Relaxed structures from a DFT study of interstitial O in amorphous In-Ga-Zn oxide (In:Ga:Zn = 2:1:2)

They can include metastable forms and reference structures, such as a clean host or a free molecule. Learned potentials proposed many of the starting structures, and made any amorphous part.

A periodic cell (Ga14In28O92Zn28), relaxed in r2SCAN:
162
Lattice="12.7584 0 0 0 12.7584 0 0 0 12.7584" pbc="T T T"
O 3.663 1.713 0.053
O 3.175 8.338 0.131
Zn 11.268 2.945 0.217
Zn 4.585 6.886 0.203
Zn 4.395 10.075 0.153
In 0.628 5.633 0.344
In 8.399 5.391 0.437
O 9.026 0.441 0.494
Ga 0.548 11.851 0.464
Zn 10.178 10.598 0.591
In 5.801 2.654 0.659
O 10.828 8.594 0.714
O 9.587 3.776 1.026
O 6.071 10.964 1.108
In 7.299 9.146 1.187
O 1.595 2.791 1.407
O 11.672 11.688 1.358
O 8.195 7.156 1.538
Zn 12.628 8.928 1.472
O 1.814 12.583 1.618
O 0.933 7.203 1.724
O 11.372 1.911 1.955
O 4.453 3.386 2.03
O 4.149 6.467 1.959
In 9.041 1.862 2.072
O 12.37 4.806 2.092
O 3.622 10.142 2.066
In 3.165 1.629 2.22
O 7.007 1.956 2.213
O 9.002 9.971 2.226
In 2.78 8.115 2.269
Ga 11.371 0.189 2.632
Zn 0.175 3.009 2.632
In 9.882 8.031 2.602
Zn 10.489 4.389 2.658
Ga 2.228 11.199 2.71
Ga 4.775 5 2.844
O 1.006 9.862 2.819
O 6.608 5.185 3.124
O 6.249 8.742 3.134
In 5.327 10.852 3.079
O 4.403 0.141 3.208
Zn 12.508 6.538 3.277
Zn 7.141 6.992 3.307
O 11.706 8.437 3.448
O 9.699 0.293 3.476
O 10.465 6.052 3.528
Zn 8.696 11.335 3.468
Zn 6.133 1.044 3.648
O 9.335 3.193 3.832
O 6.927 11.96 3.972
O 12.518 12.384 3.981
Zn 7.498 3.918 4.303
O 3.163 8.055 4.314
O 3.032 2.053 4.361
O 8.678 7.73 4.429
In 12.246 10.215 4.356
O 12.527 2.61 4.548
O 3.989 4.99 4.51
O 2.442 11.507 4.5
O 0.767 6.12 4.875
O 10.198 10.74 4.889
Ga 3.22 0.33 5.027
O 6.258 2.471 5.029
Zn 2.751 6.323 5.018
Zn 5.894 8.55 5.14
O 4.861 10.235 5.09
Ga 0.154 0.905 5.238
Ga 9.661 6.277 5.197
Zn 0.366 4.303 5.448
In 2.879 9.716 5.492
Zn 9.792 12.521 5.53
In 10.379 2.855 5.616
In 4.263 3.274 5.597
Zn 9.132 9.255 5.614
O 8.235 5.212 5.658
O 0.761 9.474 5.902
In 6.311 11.509 6.008
O 7.331 9.655 6.061
O 4.663 0.14 6.202
O 1.648 0.599 6.212
O 11.295 4.609 6.172
O 10.982 7.158 6.247
O 11.293 0.835 6.286
Zn 0.309 7.443 6.266
O 8.076 12.733 6.437
Zn 7.275 1.933 6.596
O 1.919 3.808 6.552
O 10.636 8.551 6.637
O 2.393 6.73 6.947
O 5.542 7.534 6.887
O 8.934 2.717 7.064
O 5.602 4.232 7.096
In 6.953 5.82 7.206
Zn 1.786 2.039 7.513
O 3.792 2.343 7.655
O 3.094 9.7 7.663
Ga 2.02 5.125 7.817
O 8.249 7.37 7.81
Ga 4.676 0.712 7.947
Zn 11.406 5.04 8.024
In 0.92 9.918 7.984
Ga 11.689 0.384 8.127
In 7.022 9.066 8.074
In 3.796 7.663 8.194
O 0.108 7.988 8.177
O 6.005 11.132 8.156
O 6.444 1.201 8.318
O 0.205 1.649 8.522
Zn 10.921 8.252 8.533
O 12.276 11.43 8.475
In 8.101 12.26 8.483
Ga 4.698 3.704 8.599
O 8.726 10.281 8.587
O 10.036 0.561 8.937
Zn 9.467 2.619 8.877
O 0.524 5.064 8.855
O 3.528 5.087 8.911
O 10.513 6.396 9.184
O 3.621 12.748 9.232
O 7.437 5.324 9.316
In 4.194 10.717 9.347
O 10.992 3.676 9.379
O 5.214 8.78 9.452
Ga 8.691 6.663 9.555
Zn 0.578 6.828 9.665
O 2.545 7.387 9.956
O 1.463 10.096 9.973
O 5.349 3.23 10.211
In 12.735 2.785 10.28
O 10.971 9.035 10.307
In 6.77 1.683 10.37
O 7.814 8.166 10.357
O 8.638 2.457 10.601
In 9.135 10.047 10.576
In 12.408 10.972 10.614
O 7.855 12.426 10.562
Zn 3.247 5.732 10.745
Zn 6.392 4.787 10.809
Zn 10.736 4.98 10.778
O 1.947 2.38 10.867
Ga 6.066 7.954 10.89
In 2.897 0.361 11.249
In 9.789 0.698 11.226
O 5.154 6.338 11.157
O 3.917 11.166 11.397
O 10.571 11.461 11.422
In 1.742 8.721 11.504
O 11.531 1.685 11.587
O 9.504 6.208 11.598
O 0.182 7.152 11.567
O 0.9 12.507 11.557
Zn 10.997 7.708 11.771
O 12.233 4.321 11.901
O 6.119 1.04 12.191
O 2.496 4.931 12.311
O 8.326 10.279 12.441
Ga 2.405 3.086 12.508
O 5.812 8.522 12.602
O 0.501 10.04 12.647
O 6.701 4.391 12.656
In 7.29 12.171 12.693

A periodic cell (Ga14In28O92Zn28), relaxed in HSE06:
162
Lattice="12.7584 0 0 0 12.7584 0 0 0 12.7584" pbc="T T T"
O 3.653 1.684 0.037
O 3.164 8.354 0.137
Zn 11.26 2.943 0.224
Zn 4.587 6.922 0.214
Zn 4.392 10.089 0.152
In 0.634 5.623 0.341
In 8.433 5.398 0.423
O 9.009 0.454 0.496
Ga 0.548 11.837 0.464
Zn 10.178 10.592 0.587
In 5.86 2.682 0.681
O 10.825 8.597 0.717
O 9.586 3.781 1.043
O 6.075 10.975 1.107
In 7.295 9.158 1.182
O 11.668 11.7 1.348
O 1.623 2.772 1.422
O 8.201 7.158 1.518
Zn 12.629 8.922 1.477
O 1.813 12.566 1.613
O 0.94 7.197 1.717
O 11.37 1.91 1.964
O 4.463 3.392 1.992
O 4.138 6.472 1.962
In 9.053 1.865 2.081
O 12.383 4.801 2.09
O 3.624 10.14 2.073
In 3.197 1.619 2.202
O 7.031 1.985 2.243
O 8.99 9.965 2.219
In 2.775 8.117 2.27
Ga 11.37 0.187 2.628
Zn 0.191 3.001 2.627
In 9.878 8.039 2.595
Zn 10.503 4.386 2.669
Ga 2.232 11.198 2.711
Ga 4.756 4.998 2.838
O 1.001 9.875 2.823
O 6.58 5.189 3.15
O 6.249 8.746 3.123
In 5.326 10.856 3.074
O 4.417 0.14 3.184
Zn 12.513 6.538 3.275
Zn 7.141 6.991 3.27
O 11.701 8.447 3.436
O 9.7 0.292 3.47
O 10.461 6.062 3.52
Zn 8.696 11.338 3.456
Zn 6.14 1.045 3.655
O 9.347 3.195 3.845
O 6.921 11.952 3.977
O 12.505 12.381 3.982
Zn 7.501 3.926 4.312
O 3.126 8.074 4.313
In 12.248 10.215 4.347
O 3.087 2.051 4.351
O 8.674 7.735 4.408
O 12.533 2.607 4.545
O 3.956 4.971 4.492
O 2.459 11.516 4.495
O 0.764 6.129 4.884
O 10.203 10.737 4.876
Ga 3.226 0.339 5.029
Zn 2.754 6.334 5.025
O 6.269 2.47 5.05
Zn 5.901 8.571 5.138
O 4.856 10.242 5.082
Ga 0.145 0.905 5.23
Ga 9.649 6.289 5.18
Zn 0.367 4.305 5.457
In 2.875 9.731 5.49
Zn 9.798 12.512 5.534
In 10.387 2.86 5.618
In 4.286 3.28 5.59
Zn 9.129 9.258 5.598
O 8.23 5.235 5.67
O 0.758 9.503 5.902
In 6.308 11.508 6.004
O 7.33 9.665 6.064
O 4.664 0.128 6.204
O 1.648 0.618 6.188
O 11.299 4.595 6.175
O 10.962 7.184 6.225
O 11.296 0.834 6.286
Zn 0.295 7.459 6.255
O 8.079 12.705 6.454
Zn 7.296 1.903 6.605
O 1.908 3.814 6.569
O 10.599 8.524 6.649
O 5.533 7.549 6.892
O 2.424 6.734 6.959
O 8.953 2.697 7.057
O 5.571 4.274 7.091
In 6.942 5.833 7.211
Zn 1.78 2.043 7.503
O 3.806 2.343 7.634
O 3.085 9.721 7.669
Ga 2.028 5.135 7.819
O 8.21 7.383 7.831
Ga 4.68 0.716 7.941
Zn 11.421 5.024 8.028
In 0.915 9.927 7.983
Ga 11.689 0.376 8.126
In 7.005 9.075 8.062
O 5.997 11.128 8.144
In 3.793 7.699 8.193
O 0.104 8.006 8.159
O 6.445 1.19 8.327
O 0.209 1.627 8.535
Zn 10.924 8.227 8.541
O 12.283 11.43 8.479
In 8.096 12.252 8.498
Ga 4.692 3.703 8.589
O 8.68 10.278 8.629
O 0.521 5.114 8.828
O 10.036 0.539 8.936
Zn 9.492 2.6 8.875
O 3.503 5.047 8.937
O 10.488 6.376 9.171
O 3.639 12.752 9.237
O 7.426 5.328 9.311
In 4.224 10.734 9.342
O 11.022 3.653 9.381
O 5.229 8.789 9.451
Ga 8.679 6.658 9.551
Zn 0.602 6.858 9.65
O 2.564 7.398 9.957
O 1.402 10.053 9.98
O 5.369 3.228 10.186
In 12.72 2.726 10.306
O 10.951 9.022 10.311
In 6.771 1.686 10.373
O 7.826 8.132 10.407
O 8.639 2.433 10.585
In 9.126 10.015 10.592
In 12.391 10.966 10.615
O 7.83 12.442 10.565
Zn 3.249 5.732 10.75
Zn 6.376 4.792 10.807
Zn 10.773 4.977 10.763
O 1.923 2.357 10.885
Ga 6.068 7.955 10.892
In 2.88 0.351 11.245
In 9.769 0.683 11.229
O 5.152 6.348 11.173
O 3.904 11.161 11.377
O 10.556 11.45 11.406
In 1.733 8.717 11.515
O 11.5 1.668 11.601
O 9.548 6.19 11.613
O 0.193 7.143 11.567
O 0.896 12.481 11.553
Zn 11.005 7.703 11.779
O 12.245 4.302 11.91
O 6.152 1.081 12.214
O 2.482 4.911 12.309
O 8.314 10.294 12.439
Ga 2.409 3.068 12.514
O 6.743 4.401 12.649
O 5.812 8.54 12.598
O 0.496 10.032 12.652
In 7.285 12.183 12.693

A periodic cell (Ga14In28O92Zn28, charge -1, net moment 1 μB), relaxed in r2SCAN:
162
Lattice="12.7584 0 0 0 12.7584 0 0 0 12.7584" pbc="T T T"
O 3.742 1.825 0.175
O 3.092 8.388 0.155
Zn 4.315 10.148 0.194
Zn 11.191 2.863 0.25
In 0.517 5.665 0.344
Zn 4.516 6.946 0.254
O 9.103 0.329 0.476
In 8.495 5.404 0.507
Zn 10.134 10.832 0.513
Ga 0.622 11.968 0.516
O 10.836 8.851 0.552
In 5.823 2.681 0.665
O 9.52 3.607 1.031
In 7.235 9.304 1.122
O 6.024 11.081 1.136
O 11.717 11.773 1.322
O 7.98 7.312 1.367
Zn 12.618 8.996 1.355
O 1.647 2.879 1.451
O 10.203 6.162 1.63
O 0.855 7.25 1.703
O 1.842 12.666 1.722
O 11.36 1.91 2.017
O 4.098 6.528 2.009
O 6.97 1.645 2.065
In 9.025 1.792 2.102
O 4.544 3.425 2.126
O 12.345 4.84 2.142
O 3.574 10.183 2.108
O 8.979 10.08 2.16
In 3.193 1.71 2.325
In 9.855 8.142 2.34
In 2.694 8.159 2.276
Zn 0.159 3.021 2.598
Ga 11.414 0.199 2.675
Zn 10.366 4.507 2.667
O 0.94 9.893 2.777
Ga 2.185 11.237 2.784
Ga 4.73 5.072 2.901
In 5.292 10.879 3.129
O 6.56 5.292 3.197
Zn 7.079 7.099 3.167
O 6.232 8.841 3.153
O 4.386 0.147 3.282
Zn 12.477 6.497 3.311
O 11.616 8.32 3.429
O 9.722 0.245 3.492
Zn 8.681 11.314 3.536
Zn 6.129 1.052 3.686
O 9.119 3.202 3.792
O 6.914 11.951 4.027
O 12.56 12.342 3.985
O 8.733 7.703 4.166
Zn 7.389 4.016 4.348
O 3.044 8.084 4.313
In 12.206 10.172 4.304
O 3.127 2.088 4.431
O 0.072 2.556 4.432
O 10.788 5.349 4.395
O 3.937 5.061 4.555
O 2.455 11.503 4.564
O 10.218 10.696 4.934
O 6.25 2.512 5.033
O 0.687 6.117 4.98
Ga 3.255 0.347 5.085
Zn 2.66 6.371 5.072
Ga 0.185 0.913 5.245
Ga 9.654 6.509 5.227
Zn 5.972 8.574 5.187
O 4.87 10.202 5.159
Zn 0.483 4.19 5.422
In 2.852 9.709 5.537
Zn 9.871 12.587 5.535
In 10.076 3.58 5.614
Zn 9.266 9.168 5.627
In 4.254 3.359 5.671
O 8.358 5.262 5.774
O 0.667 9.454 5.894
O 7.452 9.608 6.06
In 6.356 11.471 6.053
O 4.714 0.135 6.242
O 1.704 0.637 6.238
Zn 12.742 7.499 6.173
O 10.658 7.757 6.202
O 11.428 0.66 6.315
O 8.116 12.755 6.419
Zn 7.307 1.924 6.567
O 2.079 3.841 6.6
O 11.786 3.859 6.629
O 2.414 6.776 6.993
O 5.668 7.58 6.998
O 8.895 2.796 7.11
O 5.686 4.312 7.114
In 7.083 5.87 7.364
Zn 1.819 2.068 7.551
O 3.88 2.393 7.718
O 3.018 9.693 7.659
Ga 2.085 5.169 7.856
O 8.449 7.455 7.891
Ga 4.738 0.752 7.967
In 0.843 9.827 8
Ga 11.783 0.376 8.101
O 12.637 7.965 8.146
In 7.059 9.084 8.133
Zn 11.655 4.73 8.237
In 3.805 7.665 8.227
Zn 10.623 7.807 8.191
O 6.005 11.076 8.167
O 6.513 1.21 8.322
O 8.76 10.351 8.538
O 12.316 11.406 8.53
In 8.165 12.312 8.47
Ga 4.781 3.788 8.619
O 0.391 1.47 8.696
Zn 9.603 2.57 8.838
O 10.12 0.558 8.928
O 3.635 5.199 8.925
O 0.7 5.036 9.018
O 10.486 5.992 9.079
O 3.681 0.047 9.259
O 7.422 5.53 9.439
In 4.097 10.748 9.351
O 5.016 8.831 9.514
O 11.156 3.4 9.584
Zn 0.447 6.847 9.646
Ga 8.801 6.804 9.764
O 2.422 7.401 9.95
O 1.547 10.14 9.951
O 10.258 8.362 10.098
O 5.442 3.315 10.224
In 6.888 1.795 10.339
O 7.582 8.292 10.288
In 0.1 2.575 10.472
In 9.123 10.025 10.528
O 7.914 12.514 10.543
O 8.772 2.49 10.61
In 12.673 11.31 10.623
Zn 3.169 5.771 10.749
Zn 10.678 4.816 10.798
O 2.123 2.46 10.933
Zn 6.389 4.907 10.903
Ga 5.908 8.03 10.923
In 9.841 0.647 11.191
O 5.065 6.386 11.232
In 3.149 0.488 11.317
O 10.689 11.343 11.262
O 3.982 11.264 11.43
O 9.452 6.136 11.541
In 1.691 8.724 11.487
O 0.078 7.201 11.566
O 1.117 12.684 11.651
O 11.623 1.477 11.757
Zn 10.893 7.661 11.798
O 12.207 4.236 11.987
O 6.069 1.103 12.077
O 2.454 5.03 12.363
O 8.282 10.393 12.366
Ga 2.472 3.194 12.587
O 5.688 8.632 12.629
O 0.584 10.181 12.601
O 6.744 4.433 12.726
In 7.244 12.278 12.69

A periodic cell (Ga14In28O92Zn28, charge -1, net moment 1 μB), relaxed in HSE06:
162
Lattice="12.7584 0 0 0 12.7584 0 0 0 12.7584" pbc="T T T"
O 3.749 1.8 0.15
O 3.1 8.4 0.157
Zn 4.33 10.149 0.186
Zn 11.187 2.868 0.254
In 0.534 5.659 0.345
Zn 4.524 6.964 0.258
O 9.082 0.344 0.478
In 8.487 5.369 0.464
Zn 10.149 10.817 0.506
Ga 0.625 11.94 0.52
O 10.846 8.847 0.576
In 5.83 2.671 0.67
O 9.513 3.616 1.04
In 7.245 9.286 1.124
O 6.043 11.067 1.132
O 11.712 11.793 1.313
O 8.028 7.28 1.362
Zn 12.638 8.984 1.371
O 1.658 2.847 1.454
O 10.14 6.196 1.647
O 0.884 7.245 1.703
O 1.858 12.639 1.703
O 11.351 1.933 2.028
O 4.092 6.528 2.007
O 6.972 1.712 2.111
In 9.017 1.807 2.107
O 4.523 3.431 2.084
O 12.315 4.876 2.123
O 3.593 10.171 2.115
O 8.964 10.083 2.153
In 3.204 1.698 2.314
In 2.711 8.158 2.279
In 9.873 8.191 2.371
Zn 0.164 3.053 2.592
Ga 11.412 0.217 2.663
Zn 10.371 4.484 2.693
O 0.945 9.916 2.782
Ga 2.215 11.235 2.783
Ga 4.707 5.063 2.891
Zn 7.102 7.079 3.148
O 6.246 8.828 3.143
In 5.307 10.867 3.124
O 6.525 5.291 3.217
O 4.387 0.13 3.255
Zn 12.494 6.498 3.318
O 11.638 8.339 3.433
O 9.721 0.256 3.477
Zn 8.679 11.335 3.519
Zn 6.113 1.049 3.694
O 9.104 3.2 3.817
O 6.907 11.944 4.033
O 12.553 12.364 3.975
O 8.739 7.715 4.158
Zn 7.365 3.998 4.335
O 3.016 8.104 4.317
In 12.229 10.2 4.299
O 3.18 2.073 4.422
O 0.122 2.571 4.424
O 10.767 5.365 4.407
O 3.9 5.044 4.535
O 2.469 11.504 4.564
O 10.237 10.704 4.907
O 0.683 6.133 5
Ga 3.262 0.345 5.09
O 6.237 2.503 5.058
Zn 2.66 6.385 5.08
Ga 0.188 0.931 5.231
Ga 9.641 6.526 5.23
Zn 5.993 8.59 5.191
O 4.878 10.2 5.154
Zn 0.464 4.2 5.445
In 2.861 9.722 5.546
Zn 9.888 12.592 5.523
In 10.023 3.632 5.636
Zn 9.285 9.191 5.622
In 4.252 3.371 5.665
O 8.345 5.287 5.785
O 0.671 9.486 5.896
O 7.468 9.616 6.061
In 6.362 11.463 6.056
O 1.708 0.651 6.219
Zn 12.715 7.535 6.154
O 10.641 7.772 6.203
O 4.714 0.105 6.25
O 11.445 0.649 6.311
O 8.126 12.736 6.425
Zn 7.315 1.902 6.575
O 2.073 3.852 6.613
O 11.744 3.866 6.618
O 2.47 6.775 7.007
O 5.681 7.599 7.026
O 8.88 2.806 7.123
O 5.66 4.349 7.108
In 7.075 5.877 7.377
Zn 1.814 2.074 7.536
O 3.892 2.391 7.695
O 3.011 9.72 7.671
Ga 2.104 5.18 7.863
O 8.453 7.448 7.898
Ga 4.738 0.759 7.958
In 0.835 9.841 7.996
Ga 11.791 0.379 8.095
O 12.634 7.985 8.129
In 7.084 9.075 8.124
Zn 11.675 4.716 8.243
In 3.802 7.705 8.24
Zn 10.626 7.801 8.199
O 6.021 11.039 8.159
O 6.515 1.178 8.327
O 8.766 10.35 8.546
O 12.33 11.421 8.534
In 8.197 12.308 8.468
Ga 4.779 3.781 8.606
O 0.385 1.485 8.69
Zn 9.61 2.567 8.846
O 10.127 0.552 8.925
O 0.7 5.078 8.995
O 3.622 5.157 8.954
O 10.489 5.993 9.08
O 3.712 0.046 9.268
In 4.17 10.768 9.343
O 7.419 5.538 9.441
O 4.997 8.835 9.539
O 11.163 3.4 9.593
Zn 0.464 6.879 9.633
Ga 8.804 6.799 9.765
O 2.433 7.399 9.962
O 1.446 10.072 9.967
O 10.244 8.361 10.113
O 5.465 3.29 10.191
In 6.879 1.762 10.338
O 7.573 8.292 10.271
In 0.077 2.54 10.483
In 9.109 10.017 10.527
O 7.915 12.485 10.535
O 8.754 2.449 10.598
In 12.642 11.281 10.627
Zn 10.727 4.848 10.789
Zn 3.17 5.765 10.758
Zn 6.369 4.891 10.888
Ga 5.91 8.022 10.92
O 2.084 2.425 10.956
In 9.824 0.64 11.195
O 5.07 6.385 11.24
In 3.108 0.466 11.313
O 10.673 11.334 11.257
O 3.961 11.256 11.414
O 9.458 6.131 11.542
In 1.688 8.711 11.504
O 0.081 7.192 11.573
O 1.091 12.646 11.643
O 11.593 1.476 11.757
Zn 10.898 7.676 11.806
O 12.212 4.236 11.997
O 6.121 1.102 12.104
O 2.443 5.002 12.362
O 8.285 10.373 12.365
Ga 2.471 3.168 12.595
O 5.712 8.622 12.629
O 0.585 10.162 12.619
O 6.743 4.411 12.71
In 7.259 12.252 12.682

A periodic cell (Ga14In28O92Zn28, charge -2), relaxed in r2SCAN:
162
Lattice="12.7584 0 0 0 12.7584 0 0 0 12.7584" pbc="T T T"
O 3.779 1.846 0.148
O 3.117 8.408 0.132
Zn 4.329 10.172 0.186
Zn 11.183 2.831 0.296
Zn 4.548 6.971 0.263
In 0.481 5.683 0.352
O 9.139 0.361 0.505
In 8.549 5.458 0.544
O 10.85 8.962 0.504
Zn 10.131 10.882 0.525
Ga 0.651 12.01 0.491
In 5.853 2.695 0.662
In 7.245 9.31 1.127
O 6.03 11.093 1.15
O 9.557 3.658 1.176
O 10.444 6.3 1.255
Zn 12.618 9.059 1.307
O 11.753 11.807 1.298
O 1.65 2.763 1.417
O 7.923 7.317 1.377
O 0.883 7.338 1.64
O 1.885 12.652 1.703
O 6.968 1.562 2.02
O 4.103 6.533 2.006
O 11.381 1.931 2.069
O 4.561 3.421 2.127
O 3.579 10.189 2.111
In 9.03 1.822 2.198
O 12.639 4.869 2.243
In 9.883 8.082 2.242
O 8.992 10.054 2.165
In 3.227 1.685 2.309
In 2.722 8.179 2.254
Zn 10.666 4.748 2.425
Zn 0.235 3 2.64
Ga 11.44 0.2 2.674
O 0.923 9.905 2.772
Ga 2.178 11.233 2.785
Ga 4.708 5.071 2.908
In 5.3 10.878 3.142
Zn 7.071 7.102 3.171
O 6.219 8.852 3.18
O 4.404 0.143 3.297
O 6.517 5.3 3.268
Zn 12.635 6.601 3.269
O 11.606 8.3 3.425
O 9.755 0.183 3.48
Zn 8.683 11.279 3.539
Zn 6.152 1.063 3.693
O 8.84 2.856 4.048
O 6.928 11.948 4.042
O 12.58 12.331 3.987
O 8.767 7.672 4.111
O 10.653 5.202 4.28
O 3.007 8.086 4.304
In 12.194 10.155 4.295
O 3.089 2.069 4.418
Zn 7.326 4.009 4.41
O 0.063 2.534 4.468
O 3.851 5.036 4.529
O 2.457 11.499 4.563
O 0.653 6.127 4.998
O 10.227 10.665 4.958
Ga 3.261 0.34 5.088
O 6.146 2.48 5.079
Zn 2.633 6.379 5.08
Ga 9.645 6.437 5.164
Zn 5.976 8.581 5.197
O 4.867 10.204 5.177
Ga 0.198 0.888 5.26
Zn 0.46 4.193 5.415
In 2.848 9.707 5.54
Zn 9.872 12.569 5.521
In 10.062 3.49 5.558
Zn 9.268 9.104 5.565
In 4.202 3.356 5.672
O 8.312 5.274 5.769
O 0.657 9.446 5.894
O 7.473 9.6 6.058
In 6.366 11.467 6.063
Zn 12.694 7.498 6.179
O 10.64 7.668 6.175
O 4.702 0.107 6.26
O 1.714 0.618 6.26
O 11.427 0.646 6.318
O 8.13 12.744 6.433
Zn 7.335 1.917 6.531
O 2.05 3.836 6.614
O 11.732 3.914 6.587
O 2.417 6.769 6.999
O 5.663 7.602 7.008
O 8.873 2.829 7.141
O 5.63 4.364 7.093
In 7.069 5.887 7.352
Zn 1.82 2.057 7.567
O 3.875 2.403 7.73
O 3.009 9.69 7.658
Ga 2.072 5.169 7.871
O 8.456 7.466 7.899
Ga 4.746 0.77 7.965
In 0.834 9.818 7.998
Ga 11.78 0.374 8.106
O 12.599 7.973 8.149
In 7.083 9.095 8.141
Zn 11.634 4.713 8.227
In 3.798 7.664 8.238
Zn 10.588 7.772 8.188
O 6.019 11.059 8.175
O 6.52 1.21 8.317
O 12.322 11.406 8.53
In 8.18 12.309 8.488
Ga 4.786 3.809 8.618
O 8.782 10.352 8.577
O 0.386 1.469 8.706
Zn 9.598 2.581 8.844
O 10.124 0.57 8.934
O 3.614 5.192 8.948
O 0.673 5.046 9.011
O 10.463 5.963 9.069
O 3.686 0.053 9.251
O 7.369 5.555 9.42
In 4.095 10.754 9.351
O 4.981 8.832 9.533
O 11.172 3.382 9.584
Zn 0.397 6.847 9.655
Ga 8.782 6.795 9.763
O 2.396 7.387 9.948
O 1.551 10.129 9.944
O 10.252 8.306 10.148
O 5.464 3.328 10.215
In 6.909 1.806 10.33
O 7.568 8.305 10.281
In 0.1 2.565 10.497
O 8.79 2.519 10.632
In 9.158 9.994 10.563
In 12.687 11.31 10.623
O 7.922 12.551 10.553
Zn 10.64 4.778 10.798
Zn 3.161 5.775 10.772
O 2.131 2.483 10.923
Zn 6.416 4.911 10.929
Ga 5.901 8.035 10.923
In 9.844 0.653 11.199
O 5.067 6.385 11.245
O 10.701 11.363 11.248
In 3.173 0.513 11.305
O 3.987 11.287 11.426
O 9.37 6.077 11.481
In 1.684 8.709 11.486
O 0.059 7.202 11.569
O 1.13 12.718 11.619
O 11.626 1.473 11.783
Zn 10.84 7.567 11.905
O 12.163 4.224 12.023
O 6.089 1.121 12.068
O 2.428 5.03 12.375
O 8.278 10.433 12.373
Ga 2.475 3.195 12.593
O 5.695 8.659 12.621
O 0.629 10.222 12.578
O 6.802 4.436 12.744
In 7.264 12.327 12.748

A periodic cell (Ga14In28O92Zn28, charge -2), relaxed in HSE06:
162
Lattice="12.7584 0 0 0 12.7584 0 0 0 12.7584" pbc="T T T"
O 3.784 1.814 0.126
O 3.111 8.418 0.142
Zn 4.327 10.18 0.181
Zn 11.177 2.829 0.296
Zn 4.559 7.004 0.273
In 0.502 5.665 0.352
O 9.115 0.376 0.507
In 8.56 5.462 0.535
O 10.845 8.94 0.514
Zn 10.138 10.851 0.521
Ga 0.647 11.967 0.502
In 5.878 2.704 0.671
In 7.239 9.31 1.121
O 9.553 3.654 1.172
O 6.042 11.094 1.151
O 10.396 6.291 1.306
Zn 12.615 9.029 1.337
O 11.74 11.809 1.297
O 1.676 2.742 1.43
O 7.904 7.322 1.353
O 0.901 7.317 1.647
O 1.889 12.627 1.69
O 4.098 6.54 2.008
O 6.974 1.632 2.069
O 11.384 1.933 2.072
O 4.542 3.435 2.078
O 3.59 10.182 2.117
In 9.029 1.839 2.205
O 12.627 4.861 2.225
In 9.869 8.082 2.244
O 8.977 10.044 2.156
In 3.25 1.673 2.297
In 2.724 8.18 2.263
Zn 10.653 4.73 2.442
Zn 0.247 2.996 2.636
Ga 11.432 0.205 2.665
O 0.93 9.915 2.78
Ga 2.195 11.229 2.788
Ga 4.688 5.066 2.899
Zn 7.065 7.097 3.139
In 5.307 10.869 3.143
O 6.214 8.85 3.186
O 4.408 0.129 3.277
O 6.485 5.304 3.286
Zn 12.625 6.588 3.267
O 11.61 8.32 3.397
O 9.748 0.198 3.472
Zn 8.684 11.294 3.514
Zn 6.146 1.056 3.705
O 8.863 2.898 4.041
O 6.922 11.938 4.047
O 12.566 12.336 3.981
O 8.755 7.678 4.101
O 10.649 5.231 4.289
O 2.988 8.108 4.311
In 12.202 10.166 4.286
O 3.149 2.061 4.409
Zn 7.313 4.003 4.398
O 0.121 2.534 4.467
O 3.829 5.024 4.515
O 2.469 11.505 4.562
O 10.235 10.672 4.929
O 0.654 6.141 5.002
Ga 3.273 0.341 5.089
O 6.151 2.48 5.097
Zn 2.637 6.392 5.084
Ga 0.201 0.889 5.25
Ga 9.633 6.458 5.159
Zn 5.978 8.598 5.207
O 4.864 10.212 5.182
Zn 0.451 4.197 5.43
Zn 9.271 9.121 5.542
In 2.847 9.724 5.549
Zn 9.886 12.571 5.513
In 10.012 3.553 5.585
In 4.209 3.367 5.669
O 8.314 5.289 5.782
O 0.653 9.474 5.894
O 7.479 9.608 6.059
In 6.371 11.463 6.066
O 1.723 0.629 6.242
Zn 12.676 7.523 6.158
O 10.627 7.689 6.163
O 4.709 0.094 6.264
O 11.445 0.629 6.319
O 8.135 12.73 6.44
Zn 7.339 1.902 6.547
O 2.054 3.846 6.62
O 11.702 3.932 6.575
O 2.467 6.766 7.011
O 5.674 7.617 7.038
O 5.622 4.391 7.091
O 8.867 2.829 7.152
In 7.068 5.895 7.365
Zn 1.817 2.065 7.549
O 3.89 2.408 7.712
O 2.993 9.718 7.671
Ga 2.096 5.174 7.876
O 8.461 7.462 7.9
Ga 4.747 0.78 7.956
In 0.816 9.829 7.995
Ga 11.789 0.376 8.106
O 12.597 7.981 8.127
In 7.105 9.089 8.13
Zn 11.656 4.707 8.233
In 3.788 7.705 8.248
Zn 10.59 7.767 8.182
O 6.027 11.029 8.167
O 6.521 1.186 8.326
O 12.333 11.421 8.539
In 8.209 12.314 8.486
Ga 4.795 3.807 8.61
O 8.777 10.36 8.582
O 0.38 1.488 8.697
O 10.132 0.563 8.935
Zn 9.608 2.576 8.854
O 0.681 5.076 8.988
O 3.609 5.155 8.972
O 10.469 5.969 9.07
O 3.711 0.055 9.256
In 4.167 10.777 9.34
O 7.376 5.567 9.422
O 11.178 3.389 9.591
Zn 0.423 6.871 9.638
O 4.957 8.839 9.553
Ga 8.789 6.797 9.763
O 2.41 7.382 9.961
O 1.435 10.051 9.963
O 10.235 8.318 10.144
O 5.494 3.319 10.191
In 6.902 1.782 10.332
O 7.554 8.311 10.261
In 0.078 2.54 10.502
O 7.916 12.531 10.543
O 8.776 2.48 10.62
In 9.135 9.992 10.559
In 12.647 11.272 10.635
Zn 10.682 4.811 10.795
Zn 3.175 5.77 10.781
O 2.09 2.441 10.95
Zn 6.416 4.906 10.927
Ga 5.897 8.036 10.917
In 9.825 0.645 11.207
O 10.676 11.352 11.247
In 3.121 0.488 11.3
O 5.078 6.388 11.26
O 3.961 11.283 11.406
O 9.387 6.091 11.485
In 1.674 8.69 11.507
O 0.065 7.182 11.573
O 1.1 12.666 11.618
O 11.598 1.471 11.774
Zn 10.851 7.586 11.883
O 12.169 4.222 12.03
O 6.143 1.137 12.1
O 2.423 4.998 12.37
O 8.272 10.423 12.367
Ga 2.484 3.167 12.6
O 5.696 8.677 12.607
O 0.615 10.19 12.604
O 6.826 4.433 12.741
In 7.273 12.309 12.738
